Relaxed structures: CsMg4Bi3

In CsMg4Bi3, every Mg atom was replaced by Zn, Cd or Sn. Each began in the structure of CsMg4Bi3, and the atoms and the lattice relaxed within its symmetry.

CsMg4Bi3 (P4/mmm), relaxed in LDA (VASP):
{"group": "P4/mmm", "cell": {"a": 4.751, "c": 11.252}, "sites": [["Bi", "1b", 0, 0, 0.5], ["Bi", "2h", 0.5, 0.5, 0.1892], ["Cs", "1a", 0, 0, 0], ["Mg", "4i", 0, 0.5, 0.3348]]}

CsMg4Bi3 (P4/mmm), relaxed in r2SCAN+SOC (our DFT code):
{"group": "P4/mmm", "cell": {"a": 4.816, "c": 11.691}, "sites": [["Bi", "1b", 0, 0, 0.5], ["Bi", "2h", 0.5, 0.5, 0.202], ["Cs", "1a", 0, 0, 0], ["Mg", "4i", 0, 0.5, 0.3399]]}

CsMg4Bi3 (P4/mmm), relaxed in HSE03 (our DFT code):
{"group": "P4/mmm", "cell": {"a": 4.822, "c": 11.723}, "sites": [["Bi", "1b", 0, 0, 0.5], ["Bi", "2h", 0.5, 0.5, 0.2021], ["Cs", "1a", 0, 0, 0], ["Mg", "4i", 0, 0.5, 0.3401]]}

CsMg4Bi3 (P4/mmm), relaxed in AM05 (SIESTA):
{"group": "P4/mmm", "cell": {"a": 4.814, "c": 11.629}, "sites": [["Bi", "1b", 0, 0, 0.5], ["Bi", "2h", 0.5, 0.5, 0.1938], ["Cs", "1a", 0, 0, 0], ["Mg", "4i", 0, 0.5, 0.3374]]}

CsZn4Bi3 (P4/mmm), unstable to distortion according to a learned potential, relaxed in LDA (VASP):
{"group": "P4/mmm", "cell": {"a": 4.478, "c": 11.049}, "sites": [["Bi", "1b", 0, 0, 0.5], ["Bi", "2h", 0.5, 0.5, 0.1988], ["Cs", "1a", 0, 0, 0], ["Zn", "4i", 0, 0.5, 0.3415]]}

CsZn4Bi3 (P4/mmm), unstable to distortion according to a learned potential, relaxed in r2SCAN+SOC (our DFT code):
{"group": "P4/mmm", "cell": {"a": 4.596, "c": 11.369}, "sites": [["Bi", "1b", 0, 0, 0.5], ["Bi", "2h", 0.5, 0.5, 0.2084], ["Cs", "1a", 0, 0, 0], ["Zn", "4i", 0, 0.5, 0.3454]]}

CsZn4Bi3 (P4/mmm), unstable to distortion according to a learned potential, relaxed in HSE06 (our DFT code):
{"group": "P4/mmm", "cell": {"a": 4.578, "c": 11.596}, "sites": [["Bi", "1b", 0, 0, 0.5], ["Bi", "2h", 0.5, 0.5, 0.2091], ["Cs", "1a", 0, 0, 0], ["Zn", "4i", 0, 0.5, 0.3449]]}

CsCd4Bi3 (P4/mmm), unstable to distortion according to a learned potential, relaxed in PBEsol (our DFT code):
{"group": "P4/mmm", "cell": {"a": 4.873, "c": 10.93}, "sites": [["Bi", "1b", 0, 0, 0.5], ["Bi", "2h", 0.5, 0.5, 0.1777], ["Cd", "4i", 0, 0.5, 0.3318], ["Cs", "1a", 0, 0, 0]]}

CsCd4Bi3 (P4/mmm), unstable to distortion according to a learned potential, relaxed in LDA (VASP) (doubtful: it relaxed to a cell whose proportions differ from the given one's by over 8%):
{"group": "P4/mmm", "cell": {"a": 4.819, "c": 10.751}, "sites": [["Bi", "1b", 0, 0, 0.5], ["Bi", "2h", 0.5, 0.5, 0.174], ["Cd", "4i", 0, 0.5, 0.3306], ["Cs", "1a", 0, 0, 0]]}

CsCd4Bi3 (P4/mmm), unstable to distortion according to a learned potential, relaxed in r2SCAN+SOC (our DFT code):
{"group": "P4/mmm", "cell": {"a": 4.898, "c": 11.525}, "sites": [["Bi", "1b", 0, 0, 0.5], ["Bi", "2h", 0.5, 0.5, 0.1891], ["Cd", "4i", 0, 0.5, 0.3364], ["Cs", "1a", 0, 0, 0]]}

CsCd4Bi3 (P4/mmm), unstable to distortion according to a learned potential, relaxed in HSE06 (our DFT code):
{"group": "P4/mmm", "cell": {"a": 4.862, "c": 11.722}, "sites": [["Bi", "1b", 0, 0, 0.5], ["Bi", "2h", 0.5, 0.5, 0.1907], ["Cd", "4i", 0, 0.5, 0.3357], ["Cs", "1a", 0, 0, 0]]}

CsSn4Bi3 (P4/mmm), unstable to distortion according to a learned potential, relaxed in LDA (VASP):
{"group": "P4/mmm", "cell": {"a": 5.742, "c": 8.598}, "sites": [["Bi", "1b", 0, 0, 0.5], ["Bi", "2h", 0.5, 0.5, 0.1818], ["Cs", "1a", 0, 0, 0], ["Sn", "4i", 0, 0.5, 0.3285]]}

CsSn4Bi3 (P4/mmm), unstable to distortion according to a learned potential, relaxed in r2SCAN+SOC (our DFT code):
{"group": "P4/mmm", "cell": {"a": 5.968, "c": 8.465}, "sites": [["Bi", "1b", 0, 0, 0.5], ["Bi", "2h", 0.5, 0.5, 0.1967], ["Cs", "1a", 0, 0, 0], ["Sn", "4i", 0, 0.5, 0.3295]]}

CsSn4Bi3 (P4/mmm), unstable to distortion according to a learned potential, relaxed in HSE03 (our DFT code):
{"group": "P4/mmm", "cell": {"a": 5.826, "c": 8.867}, "sites": [["Bi", "1b", 0, 0, 0.5], ["Bi", "2h", 0.5, 0.5, 0.1816], ["Cs", "1a", 0, 0, 0], ["Sn", "4i", 0, 0.5, 0.3319]]}

CsSn4Bi3 (P4/mmm), unstable to distortion according to a learned potential, relaxed in HSE06 (our DFT code):
{"group": "P4/mmm", "cell": {"a": 5.827, "c": 8.831}, "sites": [["Bi", "1b", 0, 0, 0.5], ["Bi", "2h", 0.5, 0.5, 0.1818], ["Cs", "1a", 0, 0, 0], ["Sn", "4i", 0, 0.5, 0.3317]]}

CsSn4Bi3 (P4/mmm), unstable to distortion according to a learned potential, relaxed in AM05 (SIESTA):
{"group": "P4/mmm", "cell": {"a": 5.81, "c": 8.822}, "sites": [["Bi", "1b", 0, 0, 0.5], ["Bi", "2h", 0.5, 0.5, 0.1814], ["Cs", "1a", 0, 0, 0], ["Sn", "4i", 0, 0.5, 0.3307]]}
